Relaxed surfaces of MoS8 (P-1)

Miller indices refer to the conventional cell with roughly a = 6.3 Å, b = 6.3 Å, c = 50.0 Å, alpha = 80.1°, beta = 80.1°, gamma = 120.0°. A slab's termination, or an adsorbate's site, needn't be the most stable one. Unless it was free, the lattice is the bulk crystal's, which may come from another functional.

A (001) slab (8 Mo and 64 S atoms), relaxed in r2SCAN+D4:
72
Lattice="6.3329 0 0 -3.0944 5.5777 0 0 0 56.1528" pbc="T T F"
S 0.831 2.316 7.29
S 3.995 2.317 7.295
S -0.717 5.104 7.291
S 2.443 5.102 7.294
Mo 0.8 0.46 8.834
Mo 3.965 0.462 8.842
Mo 2.419 3.249 8.845
Mo -0.743 3.251 8.838
S 0.827 2.305 10.383
S 4.002 2.319 10.387
S -0.724 5.106 10.388
S 2.447 5.109 10.388
S 1.025 4.197 13.343
S 3.178 1.806 13.657
S 2.983 3.851 13.905
S 0.14 1.366 14.614
S -0.088 3.4 14.887
S 2.09 1.041 15.233
S 4.882 0.007 17.258
S 3.977 3.233 17.632
S -2.597 5.27 17.879
S 0.916 2.766 18.564
S 0.675 4.802 18.81
S 2.865 2.451 19.185
S -0.678 1.417 21.201
S -1.584 4.642 21.576
S 1.27 1.101 21.824
S 1.687 4.175 22.504
S 4.541 0.634 22.752
S 3.635 3.859 23.127
S 0.091 2.828 25.142
S 2.28 0.475 25.518
S 2.039 2.511 25.766
S 5.551 0.009 26.445
S -1.023 2.045 26.693
S -1.929 5.27 27.069
S 0.86 4.24 29.084
S 3.048 1.887 29.459
S 2.808 3.923 29.707
S -0.014 1.421 30.387
S -0.254 3.457 30.635
S 1.934 1.104 31.01
S 4.723 0.073 33.026
S 3.817 3.298 33.401
S -2.756 5.334 33.649
S 0.756 2.831 34.329
S 0.515 4.867 34.577
S 2.704 2.515 34.952
S 5.493 1.481 36.967
S -1.744 4.707 37.342
S 1.109 1.166 37.588
S 1.528 4.24 38.274
S 4.382 0.698 38.52
S 3.476 3.925 38.895
S -0.064 2.891 40.919
S 2.113 0.532 41.266
S 1.886 2.566 41.539
S 5.375 0.081 42.248
S -1.153 2.126 42.496
S -2.094 5.312 42.81
S 1.198 1.627 45.77
S 4.356 1.613 45.766
S -0.345 4.404 45.764
S 2.817 4.4 45.765
Mo 2.768 0.681 47.314
Mo 5.94 0.683 47.308
Mo 1.226 3.472 47.319
Mo 4.393 3.47 47.31
S 1.194 1.616 48.863
S 4.364 1.615 48.857
S -0.352 4.405 48.862
S 2.82 4.408 48.859

A (001) slab (8 Mo and 64 S atoms), relaxed in r2SCAN+D4:
72
Lattice="6.3329 0 0 -3.0944 5.5777 0 0 0 57.2673" pbc="T T F"
S 0.806 4.209 7.208
S 2.99 1.874 7.614
S 2.767 3.926 7.789
S -0.055 1.44 8.612
S -0.279 3.484 8.806
S 1.91 1.143 9.208
S 4.695 0.105 11.24
S 3.79 3.332 11.603
S -2.784 5.367 11.864
S 0.727 2.858 12.53
S 0.487 4.894 12.787
S 2.676 2.541 13.149
S 5.468 1.504 15.177
S -1.768 4.732 15.55
S 1.085 1.191 15.797
S 1.504 4.261 16.481
S 4.357 0.72 16.729
S 3.454 3.948 17.101
S -0.086 2.909 19.13
S 2.094 0.552 19.472
S 1.865 2.585 19.749
S 5.357 0.096 20.453
S -1.174 2.14 20.704
S -2.111 5.328 21.015
S 1.189 1.624 23.976
S 4.347 1.61 23.973
S -0.355 4.401 23.971
S 2.807 4.398 23.971
Mo 2.759 0.679 25.521
Mo 5.93 0.68 25.515
Mo 1.216 3.469 25.525
Mo 4.384 3.467 25.517
S 1.185 1.613 27.07
S 4.354 1.612 27.065
S -0.361 4.402 27.069
S 2.811 4.405 27.066
S -0.373 0.673 30.198
S 2.791 0.674 30.203
S -1.921 3.461 30.199
S 1.24 3.459 30.201
Mo 4.386 1.607 31.746
Mo 2.834 4.394 31.742
Mo 1.215 1.606 31.752
Mo -0.333 4.397 31.75
S 2.798 0.676 33.295
S 5.956 0.662 33.291
S 1.243 3.466 33.296
S 4.406 3.462 33.296
S -0.171 2.536 36.253
S 1.986 0.146 36.563
S 1.788 2.19 36.814
S 2.186 5.278 37.519
S 5.051 1.734 37.795
S -2.196 4.954 38.137
S 0.597 3.916 40.166
S 2.788 1.566 40.539
S 2.546 3.603 40.786
S -0.273 1.095 41.471
S -0.515 3.132 41.717
S 1.677 0.782 42.091
S 1.375 5.323 44.118
S 3.564 2.97 44.481
S 3.323 5.006 44.738
S 0.502 2.497 45.404
S 0.261 4.531 45.664
S 2.45 2.181 46.027
S 5.235 1.143 48.059
S -2.003 4.38 48.462
S 0.867 0.846 48.655
S 1.283 3.937 49.479
S 4.155 0.412 49.653
S 3.245 3.654 50.059
